Relaxed point defects in Nd2CuGa3 (Imm2)

Each is one defect in a periodic cell, named by the atoms that it adds and removes. Nearby atoms may have rearranged, and its site needn't be the most stable one. Unless it was free, the lattice is the bulk crystal's, which may come from another functional.

One Nd vacancy (Cu9Ga27Nd17), relaxed in r2SCAN:
53
Lattice="-6.4869 -6.1427 -7.4443 6.4869 -6.1427 -7.4443 0 -24.5707 -14.8887" pbc="T T T"
Ga -2.147 -32.696 -24.765
Ga 2.147 -32.696 -24.765
Cu 0 -28.691 -23.609
Nd -2.163 -26.624 -22.298
Nd 2.163 -26.624 -22.298
Ga -4.351 -28.675 -21.197
Ga 0 -28.668 -21.175
Ga 4.351 -28.675 -21.197
Ga 0 -24.571 -21.17
Ga -4.314 -26.623 -19.84
Ga 0 -26.617 -19.819
Ga 4.314 -26.623 -19.84
Ga 0 -22.524 -19.819
Nd -2.142 -24.571 -18.617
Nd 2.142 -24.571 -18.617
Ga -4.34 -22.588 -17.321
Ga 4.34 -22.588 -17.321
Ga 0 -22.362 -17.281
Ga 0 -18.428 -17.319
Cu -2.174 -22.424 -16.178
Cu 2.174 -22.424 -16.178
Cu -2.174 -18.428 -16.18
Cu 2.174 -18.428 -16.18
Nd -4.324 -16.374 -14.853
Nd 4.324 -16.374 -14.853
Nd 0 -20.447 -14.842
Nd 0 -16.409 -14.842
Ga -2.136 -14.324 -13.753
Ga 2.136 -14.324 -13.753
Ga -2.166 -18.428 -13.733
Ga 2.166 -18.428 -13.733
Ga -2.172 -16.375 -12.396
Ga 2.172 -16.375 -12.396
Ga -2.186 -12.285 -12.409
Ga 2.186 -12.285 -12.409
Nd 0 -18.428 -11.237
Nd -4.303 -14.326 -11.204
Nd 0 -14.344 -11.18
Nd 4.303 -14.326 -11.204
Nd 0 -10.226 -11.18
Ga -2.144 -12.285 -9.877
Ga 2.144 -12.285 -9.877
Cu 0 -12.285 -8.713
Cu -4.313 -8.29 -8.734
Cu 4.313 -8.29 -8.734
Cu 0 -8.165 -8.72
Nd -2.2 -6.143 -7.406
Nd 2.2 -6.143 -7.406
Ga 0 -8.188 -6.286
Ga 0 -6.143 -4.955
Nd -2.184 -4.102 -3.76
Nd 2.184 -4.102 -3.76
Ga 0 -2.208 -2.393

One Cu vacancy (Cu8Ga27Nd18), relaxed in r2SCAN:
53
Lattice="-6.4869 -6.1427 -7.4443 6.4869 -6.1427 -7.4443 0 -24.5707 -14.8887" pbc="T T T"
Cu 0 -28.684 -23.601
Nd -2.168 -26.62 -22.279
Nd 2.168 -26.62 -22.279
Ga -4.337 -28.666 -21.168
Ga 0 -28.665 -21.171
Ga 4.337 -28.666 -21.168
Ga 0 -24.571 -21.197
Ga -4.335 -26.623 -19.823
Ga 0 -26.612 -19.83
Ga 4.335 -26.623 -19.823
Ga 0 -22.53 -19.83
Nd -2.17 -24.571 -18.654
Nd 2.17 -24.571 -18.654
Ga -4.331 -22.498 -17.295
Ga 0 -22.549 -17.3
Ga 4.331 -22.498 -17.295
Ga 0 -18.428 -17.302
Cu -2.165 -22.53 -16.16
Cu 2.165 -22.53 -16.16
Cu -2.16 -18.428 -16.146
Cu 2.16 -18.428 -16.146
Nd 0 -20.483 -14.841
Nd -4.319 -16.379 -14.835
Nd 0 -16.373 -14.841
Nd 4.319 -16.379 -14.835
Nd 0 -12.285 -14.834
Ga -2.156 -18.428 -13.717
Ga 2.156 -18.428 -13.717
Ga -2.15 -14.332 -13.723
Ga 2.15 -14.332 -13.723
Ga -2.152 -16.376 -12.379
Ga 2.152 -16.376 -12.379
Ga -2.157 -12.285 -12.371
Ga 2.157 -12.285 -12.371
Nd 0 -18.428 -11.206
Nd -4.336 -14.347 -11.205
Nd 0 -14.335 -11.185
Nd 4.336 -14.347 -11.205
Nd 0 -10.235 -11.185
Ga -2.207 -12.285 -9.881
Ga 2.207 -12.285 -9.881
Ga -2.156 -8.216 -9.851
Ga 2.156 -8.216 -9.851
Cu -4.321 -8.183 -8.716
Cu 0 -8.172 -8.713
Cu 4.321 -8.183 -8.716
Nd -2.174 -6.143 -7.393
Nd 2.174 -6.143 -7.393
Ga 0 -8.191 -6.282
Ga 0 -6.143 -4.942
Nd -2.151 -4.081 -3.76
Nd 2.151 -4.081 -3.76
Ga 0 -2.022 -2.412

One Ga vacancy (Cu9Ga26Nd18), relaxed in r2SCAN:
53
Lattice="-6.4869 -6.1427 -7.4443 6.4869 -6.1427 -7.4443 0 -24.5707 -14.8887" pbc="T T T"
Cu 0 -28.666 -23.61
Nd -2.166 -26.603 -22.283
Nd 2.166 -26.603 -22.283
Ga -4.342 -28.666 -21.19
Ga 0 -28.666 -21.176
Ga 4.342 -28.666 -21.19
Ga 0 -24.494 -21.121
Ga -4.324 -26.615 -19.829
Ga 0 -26.599 -19.839
Ga 4.324 -26.615 -19.829
Nd -2.133 -24.576 -18.639
Nd 2.133 -24.576 -18.639
Ga -4.316 -22.523 -17.302
Ga 0 -22.523 -17.273
Ga 4.316 -22.523 -17.302
Ga 0 -18.388 -17.305
Cu -2.158 -22.523 -16.175
Cu 2.158 -22.523 -16.175
Cu -2.162 -18.412 -16.16
Cu 2.162 -18.412 -16.16
Nd -4.353 -16.38 -14.867
Nd 4.353 -16.38 -14.867
Nd 0 -20.436 -14.844
Nd 0 -16.38 -14.83
Nd 0 -12.325 -14.844
Ga -2.177 -18.417 -13.72
Ga 2.177 -18.417 -13.72
Ga -2.177 -14.344 -13.72
Ga 2.177 -14.344 -13.72
Ga -2.186 -16.38 -12.368
Ga 2.186 -16.38 -12.368
Ga -2.162 -12.288 -12.384
Ga 2.162 -12.288 -12.384
Nd 0 -18.433 -11.177
Nd -4.354 -14.327 -11.195
Nd 0 -14.328 -11.177
Nd 4.354 -14.327 -11.195
Nd 0 -10.238 -11.221
Ga -2.163 -12.278 -9.862
Ga 2.163 -12.278 -9.862
Ga -2.163 -8.198 -9.862
Ga 2.163 -8.198 -9.862
Cu 0 -12.306 -8.694
Cu -4.324 -8.206 -8.715
Cu 0 -8.17 -8.694
Cu 4.324 -8.206 -8.715
Nd -2.166 -6.158 -7.395
Nd 2.166 -6.158 -7.395
Ga 0 -8.267 -6.233
Ga 0 -6.162 -4.95
Nd -2.165 -4.095 -3.76
Nd 2.165 -4.095 -3.76
Ga 0 -2.088 -2.416
